Relaxed structures from a DFT study of C in place of N at the 180° domain wall on (21-30) in wurtzite AlN

They can include metastable forms and reference structures, such as a clean host or a free molecule. Learned potentials proposed many of the starting structures, and made any amorphous part.

The defect with the wall at one place (Al108CN107, charge -1), relaxed in r2SCAN+rVV10:
216
Lattice="9.9454 0 0 0 8.2116 0 -0.0002 2.931 27.5021" pbc="T T T"
N 2.647 0.242 0.382
N 7.619 0.243 0.381
Al 4.561 0.254 0.378
Al 9.533 0.255 0.38
N 0.161 1.985 0.726
Al 2.075 1.972 0.719
N 5.132 1.986 0.721
Al 7.047 1.974 0.717
N 2.643 5.529 1.403
Al 4.563 5.532 1.404
N 7.614 5.53 1.402
Al 9.534 5.532 1.406
N 0.172 7.282 1.717
Al 2.059 7.275 1.702
N 5.145 7.282 1.716
Al 7.032 7.276 1.701
N 2.656 2.592 2.396
Al 4.547 2.59 2.385
N 7.628 2.592 2.394
Al 9.519 2.59 2.387
N 0.17 4.344 2.733
Al 2.062 4.348 2.722
N 5.143 4.344 2.732
Al 7.034 4.349 2.721
N 2.651 7.869 3.404
Al 4.548 7.87 3.406
N 7.623 7.869 3.404
Al 9.52 7.871 3.407
N 0.165 1.417 3.747
Al 2.063 1.415 3.744
N 5.138 1.417 3.746
Al 7.035 1.415 3.744
N 2.651 4.933 4.421
Al 4.548 4.932 4.423
N 7.624 4.933 4.421
Al 9.521 4.932 4.423
N 0.165 6.692 4.757
Al 2.064 6.693 4.755
N 5.137 6.692 4.756
Al 7.036 6.693 4.755
N 2.651 2.002 5.438
Al 4.55 2.001 5.439
N 7.624 2.002 5.438
Al 9.523 2.001 5.439
N 0.165 3.761 5.774
Al 2.062 3.762 5.771
N 5.138 3.761 5.774
Al 7.034 3.762 5.772
N 2.651 7.277 6.449
N 7.624 7.277 6.449
Al 4.549 7.279 6.45
Al 9.522 7.279 6.45
N 0.164 0.825 6.789
Al 2.061 0.823 6.787
N 5.137 0.825 6.79
Al 7.034 0.823 6.788
Al 4.548 4.345 7.473
Al 9.52 4.346 7.472
N 2.656 4.35 7.462
N 7.629 4.35 7.463
N 0.169 6.102 7.8
Al 2.06 6.103 7.809
N 5.142 6.102 7.801
Al 7.033 6.104 7.81
N 2.659 1.413 8.476
Al 4.546 1.419 8.492
N 7.631 1.413 8.478
Al 9.518 1.419 8.49
N 0.157 3.164 8.791
Al 2.076 3.162 8.789
N 5.129 3.164 8.793
Al 7.049 3.162 8.79
N 2.646 6.707 9.473
Al 4.561 6.72 9.478
N 7.618 6.708 9.474
Al 9.533 6.72 9.477
Al 2.075 8.439 9.812
Al 7.047 8.44 9.815
N 0.162 8.451 9.808
N 5.133 8.451 9.813
Al 0.26 3.774 10.575
N 2.175 3.761 10.561
Al 5.233 3.773 10.578
N 7.147 3.762 10.563
Al 2.747 5.491 10.913
N 4.662 5.505 10.902
Al 7.72 5.492 10.915
N 9.635 5.505 10.9
N 2.179 9.049 11.579
N 7.149 9.049 11.584
Al 0.258 9.052 11.595
Al 5.231 9.05 11.601
Al 2.76 2.582 11.898
N 4.646 2.588 11.898
Al 7.733 2.583 11.901
N 9.619 2.589 11.893
Al 0.27 6.109 12.581
N 2.162 6.11 12.573
Al 5.244 6.107 12.582
N 7.134 6.109 12.576
Al 2.756 7.867 12.914
N 4.647 7.861 12.912
Al 7.728 7.867 12.921
N 9.618 7.862 12.899
Al 0.267 3.18 13.601
N 2.164 3.175 13.584
Al 5.24 3.176 13.606
N 7.136 3.176 13.588
Al 2.748 4.934 13.942
N 4.648 4.934 13.927
Al 7.727 4.934 13.946
N 9.623 4.936 13.925
Al 5.239 8.448 14.62
Al 0.264 8.451 14.605
N 2.162 8.451 14.593
N 7.132 8.45 14.603
Al 2.748 1.996 14.948
N 4.647 1.997 14.941
N 9.619 1.996 14.926
Al 7.721 1.998 14.954
Al 0.252 5.525 15.643
N 2.155 5.519 15.621
Al 5.237 5.518 15.634
N 7.132 5.518 15.625
N 9.614 7.29 15.928
Al 2.746 7.28 15.962
N 4.64 7.274 15.953
Al 7.72 7.282 15.982
Al 0.258 2.582 16.635
N 2.158 2.582 16.627
Al 5.235 2.584 16.649
N 7.127 2.582 16.636
Al 2.744 4.338 16.98
N 4.639 4.341 16.968
Al 7.719 4.344 16.997
N 9.613 4.321 16.956
N 2.181 7.881 17.631
N 7.086 7.867 17.65
Al 0.261 7.86 17.659
Al 5.202 7.859 17.668
Al 2.742 9.625 17.996
N 4.637 9.633 18
Al 7.718 9.608 17.998
N 9.613 9.641 17.977
Al 0.259 4.917 18.677
N 2.18 4.89 18.669
Al 5.202 4.931 18.68
N 7.086 4.912 18.675
Al 2.669 6.685 19.017
N 4.599 6.688 19.018
Al 7.73 6.685 19.017
C 9.638 6.684 19.018
Al 0.247 10.178 19.693
N 2.151 10.193 19.697
Al 5.234 10.207 19.695
N 7.128 10.199 19.695
Al 2.74 3.742 20.031
N 4.636 3.748 20.044
N 9.614 3.716 20.04
Al 7.721 3.755 20.019
Al 0.261 7.269 20.717
Al 5.203 7.272 20.706
N 7.086 7.276 20.727
N 2.181 7.281 20.75
Al 7.719 9.02 21.045
Al 2.745 9.034 21.055
N 4.639 9.043 21.058
N 9.613 9.042 21.088
Al 0.249 4.346 21.713
N 2.153 4.34 21.731
Al 5.235 4.34 21.723
N 7.132 4.341 21.728
Al 2.746 6.098 22.072
N 4.64 6.092 22.081
Al 7.721 6.107 22.053
N 9.615 6.096 22.11
Al 5.235 9.622 22.741
Al 0.259 9.629 22.752
N 2.161 9.627 22.761
N 7.131 9.624 22.754
Al 2.748 3.174 23.076
N 4.646 3.171 23.091
Al 7.727 3.172 23.071
N 9.62 3.177 23.098
Al 0.263 6.689 23.767
N 2.163 6.686 23.779
Al 5.239 6.688 23.753
N 7.134 6.687 23.77
Al 2.753 8.445 24.093
N 4.65 8.447 24.108
Al 7.727 8.445 24.09
N 9.623 8.45 24.119
Al 0.268 3.761 24.778
N 2.161 3.763 24.783
Al 5.242 3.756 24.775
N 7.133 3.762 24.779
Al 2.758 5.515 25.12
N 4.648 5.512 25.123
Al 7.731 5.516 25.114
N 9.619 5.513 25.136
Al 0.273 9.043 25.8
N 2.161 9.036 25.801
Al 5.246 9.042 25.794
N 7.132 9.037 25.798
Al 2.744 10.786 26.094
N 4.664 10.788 26.111
Al 7.717 10.786 26.093
N 9.638 10.789 26.115
Al 0.26 6.133 26.79
N 2.176 6.119 26.8
Al 5.233 6.133 26.783
N 7.147 6.12 26.795
Al 2.747 7.851 27.12
N 4.662 7.863 27.133
Al 7.72 7.852 27.119
N 9.634 7.864 27.138

The defect with the wall at one place (Al108CN107, charge -1), relaxed in r2SCAN+rVV10:
216
Lattice="9.9454 0 0 0 8.2116 0 -0.0002 2.931 27.5021" pbc="T T T"
N 2.639 0.242 0.37
N 7.611 0.242 0.368
Al 4.553 0.254 0.384
Al 9.526 0.254 0.381
N 0.152 1.985 0.706
Al 2.067 1.973 0.721
N 5.125 1.985 0.709
Al 7.04 1.972 0.719
N 2.637 5.529 1.391
Al 4.555 5.531 1.408
N 7.608 5.529 1.386
Al 9.529 5.533 1.401
N 0.167 7.281 1.7
Al 2.054 7.275 1.708
N 5.14 7.28 1.705
Al 7.026 7.274 1.705
N 2.652 2.59 2.383
Al 4.542 2.588 2.389
N 7.625 2.591 2.38
Al 9.516 2.59 2.387
N 0.168 4.343 2.706
Al 2.058 4.348 2.727
N 5.139 4.342 2.719
Al 7.03 4.348 2.72
N 2.65 7.868 3.394
Al 4.546 7.869 3.412
N 7.622 7.868 3.391
Al 9.519 7.872 3.408
N 0.163 1.417 3.731
N 5.138 1.415 3.734
Al 7.038 1.414 3.749
Al 2.059 1.415 3.752
N 2.654 4.931 4.41
Al 4.547 4.929 4.427
N 7.624 4.932 4.399
Al 9.522 4.932 4.411
N 0.167 6.689 4.733
N 5.139 6.689 4.748
Al 2.065 6.69 4.76
Al 7.038 6.689 4.755
N 2.654 1.999 5.432
Al 4.549 1.999 5.44
N 7.631 2 5.427
Al 9.534 2.006 5.45
N 0.172 3.771 5.734
Al 2.066 3.762 5.789
N 5.146 3.755 5.759
Al 7.04 3.761 5.769
N 2.659 7.274 6.443
N 7.628 7.274 6.434
Al 9.528 7.274 6.441
Al 4.551 7.277 6.456
N 0.173 0.802 6.763
Al 2.067 0.825 6.803
N 5.147 0.822 6.775
Al 7.042 0.819 6.786
N 7.605 4.362 7.438
N 2.7 4.348 7.456
Al 4.583 4.34 7.475
Al 9.524 4.341 7.466
N 0.173 6.122 7.783
Al 2.068 6.089 7.804
N 5.148 6.113 7.807
Al 7.044 6.106 7.803
N 2.7 1.393 8.481
Al 4.584 1.412 8.486
N 7.606 1.371 8.476
Al 9.526 1.398 8.483
C 0.149 3.164 8.824
Al 2.057 3.166 8.823
N 5.187 3.168 8.824
Al 7.117 3.166 8.824
N 2.657 6.681 9.502
Al 4.552 6.688 9.502
N 7.635 6.674 9.503
Al 9.539 6.659 9.499
N 0.172 8.409 9.846
Al 2.065 8.448 9.826
Al 7.046 8.434 9.838
N 5.149 8.441 9.85
N 2.7 3.757 10.534
Al 4.583 3.753 10.512
Al 9.524 3.751 10.523
N 7.605 3.762 10.556
N 0.173 5.524 10.894
Al 2.067 5.501 10.852
N 5.147 5.524 10.865
Al 7.041 5.515 10.861
N 2.654 9.034 11.534
Al 4.551 9.033 11.529
N 7.633 9.032 11.538
Al 9.537 9.038 11.52
N 0.171 2.578 11.916
Al 2.065 2.588 11.86
N 5.146 2.573 11.887
Al 7.04 2.579 11.878
Al 4.551 6.103 12.547
N 2.655 6.105 12.56
N 7.625 6.108 12.568
Al 9.527 6.109 12.558
N 0.166 7.87 12.904
Al 2.059 7.864 12.877
N 5.139 7.864 12.897
Al 7.038 7.867 12.882
N 2.652 3.168 13.576
Al 4.547 3.169 13.56
N 7.623 3.168 13.586
Al 9.523 3.17 13.574
N 0.163 4.931 13.925
Al 2.059 4.926 13.896
N 5.136 4.928 13.914
Al 7.033 4.926 13.899
Al 4.544 8.449 14.581
N 2.653 8.454 14.586
N 7.625 8.456 14.59
Al 9.518 8.453 14.584
N 0.166 1.994 14.942
Al 2.055 1.997 14.92
N 5.138 1.993 14.929
Al 7.028 1.996 14.926
N 2.654 5.518 15.605
Al 4.54 5.522 15.601
N 7.625 5.518 15.607
Al 9.512 5.524 15.607
N 0.148 7.271 15.921
Al 2.069 7.267 15.899
N 5.122 7.269 15.918
Al 7.042 7.267 15.901
N 2.639 2.601 16.602
Al 4.553 2.614 16.589
N 7.61 2.6 16.606
Al 9.525 2.614 16.596
N 0.152 4.345 16.945
Al 2.066 4.333 16.925
N 5.125 4.344 16.94
Al 7.039 4.333 16.927
Al 0.253 7.879 17.689
N 2.167 7.867 17.689
Al 5.225 7.878 17.687
N 7.139 7.866 17.69
Al 2.739 9.597 18.025
N 4.654 9.609 18.03
Al 7.711 9.596 18.028
N 9.626 9.609 18.034
Al 0.252 4.944 18.715
N 2.172 4.942 18.711
Al 5.223 4.944 18.713
N 7.143 4.941 18.712
Al 2.755 6.688 19.01
N 4.641 6.694 19.025
Al 7.727 6.687 19.01
N 9.614 6.694 19.026
Al 0.267 10.214 19.695
N 2.158 10.216 19.703
Al 5.24 10.213 19.694
N 7.13 10.215 19.704
Al 2.752 3.761 20.03
N 4.644 3.756 20.041
Al 7.725 3.76 20.03
N 9.616 3.756 20.042
Al 0.266 7.283 20.715
N 2.163 7.281 20.713
Al 5.239 7.283 20.715
N 7.136 7.281 20.713
Al 2.751 9.038 21.053
N 4.649 9.04 21.055
Al 7.724 9.038 21.053
N 9.621 9.04 21.056
Al 0.266 4.344 21.732
N 2.162 4.345 21.73
Al 5.238 4.344 21.731
N 7.135 4.345 21.729
Al 2.75 6.105 22.064
N 4.649 6.104 22.065
Al 7.723 6.105 22.064
N 9.622 6.104 22.066
Al 0.264 9.625 22.748
N 2.163 9.625 22.747
Al 5.236 9.624 22.748
N 7.135 9.625 22.747
Al 2.752 3.174 23.081
N 4.648 3.173 23.083
Al 7.724 3.174 23.08
N 9.621 3.173 23.083
Al 0.265 6.691 23.759
N 2.163 6.689 23.758
Al 5.237 6.691 23.759
N 7.135 6.689 23.757
Al 2.752 8.447 24.096
N 4.649 8.449 24.099
Al 7.725 8.447 24.096
N 9.622 8.449 24.098
Al 0.266 3.757 24.781
N 2.158 3.762 24.771
Al 5.238 3.757 24.782
N 7.13 3.762 24.771
Al 2.753 5.516 25.119
N 4.644 5.514 25.109
Al 7.726 5.515 25.118
N 9.617 5.514 25.109
Al 0.268 9.043 25.799
N 2.155 9.036 25.787
Al 5.24 9.042 25.801
N 7.127 9.036 25.785
Al 2.737 10.786 26.099
N 4.657 10.788 26.102
Al 7.71 10.785 26.097
N 9.629 10.788 26.099
Al 0.253 6.132 26.785
N 2.168 6.12 26.783
Al 5.225 6.132 26.786
N 7.14 6.119 26.782
Al 2.739 7.851 27.124
N 4.653 7.863 27.121
Al 7.711 7.851 27.12
N 9.625 7.863 27.117

The defect with the wall at one place (Al108CN107, charge -1), relaxed in r2SCAN+rVV10:
216
Lattice="9.9454 0 0 0 8.2116 0 -0.0002 2.931 27.5021" pbc="T T T"
N 2.642 0.242 0.374
N 7.614 0.243 0.374
Al 4.556 0.255 0.381
Al 9.528 0.255 0.381
N 0.154 1.986 0.714
Al 2.07 1.973 0.718
N 5.127 1.986 0.714
Al 7.042 1.973 0.718
N 2.637 5.529 1.395
Al 4.557 5.532 1.405
N 7.61 5.529 1.395
Al 9.53 5.532 1.405
N 0.167 7.281 1.708
Al 2.054 7.275 1.702
N 5.14 7.281 1.709
Al 7.027 7.275 1.702
N 2.651 2.592 2.387
Al 4.542 2.59 2.386
N 7.623 2.592 2.387
Al 9.514 2.59 2.385
N 0.165 4.344 2.724
Al 2.056 4.348 2.722
N 5.138 4.343 2.725
Al 7.029 4.348 2.723
N 2.646 7.869 3.396
Al 4.543 7.87 3.407
N 7.618 7.869 3.396
Al 9.515 7.871 3.405
N 0.16 1.417 3.737
Al 2.058 1.414 3.744
N 5.133 1.417 3.739
Al 7.03 1.415 3.745
N 2.647 4.932 4.413
Al 4.543 4.932 4.424
N 7.619 4.932 4.414
Al 9.516 4.932 4.423
N 0.16 6.693 4.745
N 5.133 6.692 4.749
Al 2.059 6.693 4.754
Al 7.032 6.693 4.755
N 2.647 2.001 5.43
Al 4.546 2 5.441
N 7.619 2.001 5.432
Al 9.518 2.001 5.439
N 0.161 3.761 5.765
Al 2.057 3.76 5.773
N 5.134 3.76 5.768
Al 7.03 3.761 5.774
N 2.648 7.277 6.439
N 7.619 7.278 6.44
Al 9.517 7.281 6.445
Al 4.545 7.279 6.451
N 0.16 0.826 6.78
Al 2.057 0.823 6.788
N 5.133 0.825 6.785
Al 7.03 0.824 6.791
N 2.652 4.347 7.457
Al 4.544 4.343 7.475
N 7.625 4.35 7.457
Al 9.517 4.345 7.473
N 0.166 6.102 7.78
Al 2.056 6.102 7.804
N 5.139 6.1 7.791
Al 7.029 6.104 7.81
N 2.656 1.413 8.471
Al 4.542 1.419 8.495
N 7.628 1.412 8.475
Al 9.515 1.42 8.492
N 0.152 3.165 8.786
Al 2.067 3.161 8.793
N 5.13 3.163 8.789
Al 7.051 3.163 8.796
N 2.647 6.705 9.458
Al 4.56 6.717 9.476
N 7.609 6.709 9.466
Al 9.525 6.72 9.462
N 0.163 8.445 9.793
Al 2.073 8.433 9.809
N 5.127 8.449 9.81
Al 7.042 8.438 9.819
Al 0.249 3.776 10.587
N 2.168 3.758 10.561
Al 5.235 3.772 10.58
N 7.147 3.761 10.565
Al 2.742 5.49 10.905
N 4.654 5.5 10.893
Al 7.723 5.495 10.924
N 9.636 5.516 10.866
Al 0.253 9.043 11.586
N 2.177 9.04 11.573
Al 5.228 9.048 11.604
N 7.141 9.044 11.586
Al 2.756 2.573 11.893
N 4.639 2.584 11.89
Al 7.729 2.58 11.911
N 9.611 2.561 11.877
Al 0.272 6.102 12.576
N 2.183 6.125 12.553
Al 5.214 6.102 12.584
N 7.09 6.112 12.569
Al 2.75 7.866 12.914
N 4.639 7.868 12.925
Al 7.726 7.851 12.914
N 9.614 7.877 12.9
N 2.186 3.131 13.587
Al 0.267 3.16 13.6
Al 5.209 3.176 13.604
N 7.092 3.155 13.594
Al 2.674 4.925 13.938
N 4.605 4.931 13.937
Al 7.735 4.926 13.939
C 9.644 4.926 13.937
Al 0.252 8.417 14.616
N 2.155 8.432 14.617
Al 5.24 8.445 14.619
N 7.133 8.439 14.616
Al 7.724 1.996 14.939
Al 2.743 1.982 14.95
N 4.641 1.988 14.963
N 9.618 1.956 14.959
Al 0.265 5.509 15.637
Al 5.206 5.512 15.626
N 7.09 5.517 15.648
N 2.185 5.521 15.67
Al 2.747 7.274 15.975
N 4.642 7.282 15.979
Al 7.722 7.261 15.966
N 9.616 7.282 16.008
Al 0.252 2.586 16.633
Al 5.238 2.581 16.643
N 7.135 2.581 16.649
N 2.155 2.579 16.652
Al 2.748 4.338 16.992
N 4.643 4.332 17.001
Al 7.723 4.348 16.974
N 9.617 4.337 17.029
Al 0.262 7.869 17.67
N 2.161 7.867 17.68
Al 5.237 7.862 17.66
N 7.132 7.864 17.673
Al 2.747 9.624 17.999
N 4.647 9.622 18.011
Al 7.726 9.623 17.995
N 9.621 9.627 18.018
Al 0.263 4.929 18.689
N 2.163 4.929 18.698
Al 5.239 4.928 18.675
N 7.133 4.93 18.689
Al 2.75 6.689 19.017
N 4.648 6.688 19.026
Al 7.724 6.689 19.014
N 9.622 6.692 19.037
Al 0.264 10.214 19.695
N 2.164 10.211 19.707
Al 5.239 10.209 19.692
N 7.136 10.21 19.702
Al 2.753 3.758 20.036
N 4.651 3.756 20.044
Al 7.726 3.758 20.03
N 9.622 3.757 20.056
Al 0.266 7.279 20.714
N 2.165 7.278 20.722
Al 5.239 7.276 20.708
N 7.136 7.278 20.72
Al 2.753 9.037 21.048
Al 7.726 9.037 21.046
N 4.651 9.036 21.058
N 9.624 9.038 21.061
Al 0.267 4.345 21.732
N 2.165 4.345 21.738
Al 5.24 4.344 21.725
N 7.137 4.345 21.734
Al 2.754 6.104 22.065
N 4.652 6.103 22.072
Al 7.726 6.104 22.063
N 9.624 6.104 22.077
Al 0.266 9.624 22.746
Al 5.239 9.623 22.743
N 2.166 9.624 22.752
N 7.138 9.624 22.75
Al 2.756 3.172 23.079
N 4.652 3.172 23.088
Al 7.728 3.173 23.077
N 9.624 3.172 23.092
Al 0.268 6.692 23.759
N 2.166 6.689 23.766
Al 5.241 6.691 23.756
N 7.138 6.689 23.764
Al 2.756 8.447 24.094
N 4.653 8.449 24.104
Al 7.729 8.447 24.093
N 9.625 8.449 24.106
Al 0.27 3.757 24.78
N 2.161 3.762 24.777
Al 5.242 3.757 24.778
N 7.134 3.762 24.776
Al 2.758 5.515 25.117
N 4.648 5.513 25.115
Al 7.73 5.515 25.116
N 9.621 5.514 25.117
Al 0.272 9.043 25.799
N 2.159 9.036 25.793
Al 5.245 9.042 25.798
N 7.131 9.036 25.792
Al 2.742 10.785 26.096
N 4.662 10.788 26.107
Al 7.714 10.786 26.096
N 9.634 10.788 26.108
Al 0.257 6.133 26.785
N 2.172 6.119 26.789
Al 5.229 6.133 26.784
N 7.144 6.119 26.788
Al 2.743 7.851 27.121
N 4.657 7.863 27.127
Al 7.715 7.851 27.12
N 9.63 7.863 27.128

The defect with the wall at one place (Al108CN107, charge -1), relaxed in r2SCAN+rVV10:
216
Lattice="9.9454 0 0 0 8.2116 0 -0.0002 2.931 27.5021" pbc="T T T"
N 2.642 0.242 0.374
N 7.614 0.242 0.375
Al 4.556 0.255 0.381
Al 9.528 0.255 0.381
N 0.154 1.987 0.714
Al 2.069 1.973 0.717
N 5.127 1.986 0.714
Al 7.042 1.973 0.717
N 2.637 5.528 1.395
Al 4.557 5.532 1.406
N 7.609 5.529 1.396
Al 9.529 5.532 1.406
N 0.167 7.281 1.709
Al 2.054 7.274 1.702
N 5.14 7.281 1.709
Al 7.026 7.274 1.703
N 2.65 2.592 2.386
Al 4.541 2.59 2.385
N 7.623 2.592 2.387
Al 9.513 2.591 2.384
N 0.164 4.344 2.726
Al 2.056 4.348 2.722
N 5.137 4.343 2.726
Al 7.029 4.349 2.724
N 2.645 7.868 3.395
Al 4.542 7.87 3.407
N 7.618 7.868 3.398
Al 9.514 7.871 3.406
N 0.159 1.417 3.736
Al 2.057 1.414 3.742
N 5.132 1.417 3.737
Al 7.029 1.415 3.744
N 2.646 4.932 4.414
Al 4.542 4.932 4.425
N 7.618 4.933 4.416
Al 9.515 4.933 4.424
N 0.159 6.694 4.747
Al 2.058 6.693 4.754
N 5.132 6.692 4.75
Al 7.031 6.694 4.758
N 2.647 2.001 5.426
Al 4.544 2 5.437
N 7.618 2.001 5.429
Al 9.516 2.001 5.435
N 0.16 3.759 5.766
Al 2.057 3.759 5.774
N 5.133 3.759 5.768
Al 7.03 3.76 5.778
N 2.647 7.28 6.439
N 7.618 7.28 6.445
Al 9.517 7.281 6.45
Al 4.545 7.279 6.454
N 0.16 0.829 6.777
Al 2.056 0.828 6.786
N 5.133 0.827 6.781
Al 7.03 0.829 6.791
N 2.647 4.342 7.457
Al 4.545 4.345 7.47
N 7.619 4.343 7.462
Al 9.517 4.345 7.469
N 0.159 6.104 7.784
Al 2.055 6.101 7.797
N 5.135 6.103 7.794
Al 7.031 6.102 7.807
N 2.653 1.417 8.466
Al 4.545 1.411 8.49
N 7.624 1.417 8.475
Al 9.516 1.414 8.488
N 0.161 3.169 8.811
Al 2.051 3.169 8.825
N 5.141 3.167 8.81
Al 7.032 3.173 8.837
N 2.661 6.692 9.471
Al 4.542 6.697 9.504
N 7.625 6.689 9.493
Al 9.515 6.694 9.498
N 0.157 8.437 9.787
Al 2.074 8.435 9.797
N 5.126 8.442 9.804
Al 7.047 8.44 9.812
N 2.641 3.768 10.481
Al 4.553 3.782 10.492
N 7.613 3.781 10.496
Al 9.534 3.794 10.508
N 0.179 5.525 10.791
Al 2.08 5.508 10.816
N 5.113 5.514 10.82
Al 7.029 5.51 10.847
Al 0.255 9.042 11.578
N 2.173 9.031 11.564
Al 5.231 9.05 11.596
N 7.14 9.038 11.581
Al 2.741 2.548 11.922
N 9.63 2.545 11.897
N 4.653 2.567 11.911
Al 7.719 2.559 11.941
Al 0.264 6.109 12.608
N 2.214 6.121 12.569
Al 5.184 6.11 12.62
N 7.087 6.122 12.608
Al 7.728 7.843 12.913
Al 2.754 7.86 12.909
N 4.636 7.877 12.924
N 9.614 7.876 12.896
N 2.181 3.133 13.591
Al 0.269 3.159 13.593
Al 5.213 3.174 13.598
N 7.09 3.159 13.598
Al 2.681 4.923 13.935
N 4.601 4.922 13.944
Al 7.735 4.931 13.932
C 9.637 4.919 13.939
Al 0.253 8.421 14.615
N 2.156 8.433 14.613
N 7.135 8.444 14.615
Al 5.242 8.451 14.619
Al 7.726 1.998 14.943
Al 2.744 1.981 14.953
N 4.641 1.991 14.965
N 9.619 1.958 14.96
Al 0.265 5.509 15.636
Al 5.209 5.511 15.63
N 7.09 5.516 15.649
N 2.184 5.519 15.668
Al 2.747 7.273 15.971
N 4.643 7.282 15.976
Al 7.722 7.262 15.964
N 9.617 7.282 16.005
Al 0.253 2.587 16.634
Al 5.238 2.582 16.644
N 2.156 2.58 16.653
N 7.135 2.582 16.651
Al 2.747 4.339 16.991
N 4.642 4.333 17.003
Al 7.724 4.349 16.974
N 9.618 4.337 17.029
Al 0.262 7.869 17.668
N 2.162 7.866 17.678
Al 5.238 7.862 17.658
N 7.133 7.864 17.672
Al 2.748 9.624 17.999
N 4.647 9.622 18.012
Al 7.727 9.623 17.995
N 9.622 9.628 18.018
Al 0.264 4.929 18.688
N 2.163 4.93 18.699
Al 5.239 4.928 18.676
N 7.134 4.931 18.69
Al 2.751 6.69 19.015
N 4.649 6.689 19.026
Al 7.725 6.69 19.013
N 9.622 6.692 19.036
Al 0.265 10.214 19.695
N 2.164 10.211 19.706
Al 5.239 10.209 19.692
N 7.136 10.21 19.703
Al 2.754 3.758 20.036
N 4.651 3.756 20.044
Al 7.726 3.759 20.03
N 9.622 3.758 20.056
Al 0.267 7.279 20.713
N 2.165 7.278 20.722
Al 5.24 7.277 20.707
N 7.137 7.278 20.719
Al 2.754 9.037 21.048
Al 7.727 9.037 21.046
N 4.652 9.036 21.058
N 9.624 9.038 21.062
Al 0.268 4.345 21.732
N 2.166 4.345 21.738
Al 5.241 4.344 21.726
N 7.138 4.345 21.735
Al 2.755 6.104 22.065
N 4.652 6.104 22.072
Al 7.727 6.104 22.063
N 9.625 6.105 22.076
Al 0.267 9.624 22.746
Al 5.24 9.623 22.744
N 2.166 9.624 22.752
N 7.139 9.624 22.75
Al 2.756 3.172 23.079
N 4.653 3.172 23.088
Al 7.729 3.173 23.077
N 9.625 3.173 23.092
Al 0.269 6.692 23.759
N 2.166 6.689 23.765
Al 5.241 6.691 23.756
N 7.139 6.689 23.764
Al 2.757 8.447 24.094
N 4.653 8.449 24.104
Al 7.729 8.447 24.093
N 9.626 8.449 24.106
Al 0.27 3.757 24.781
N 2.162 3.762 24.777
Al 5.243 3.757 24.778
N 7.134 3.762 24.776
Al 2.758 5.515 25.116
N 4.649 5.514 25.115
Al 7.73 5.515 25.116
N 9.621 5.514 25.117
Al 0.272 9.043 25.799
N 2.159 9.036 25.793
Al 5.245 9.043 25.798
N 7.132 9.036 25.792
Al 2.742 10.785 26.096
N 4.662 10.788 26.107
Al 7.715 10.786 26.096
N 9.634 10.789 26.108
Al 0.257 6.133 26.784
N 2.172 6.119 26.788
Al 5.23 6.133 26.783
N 7.145 6.119 26.788
Al 2.743 7.851 27.12
N 4.657 7.863 27.128
Al 7.715 7.851 27.121
N 9.63 7.864 27.128
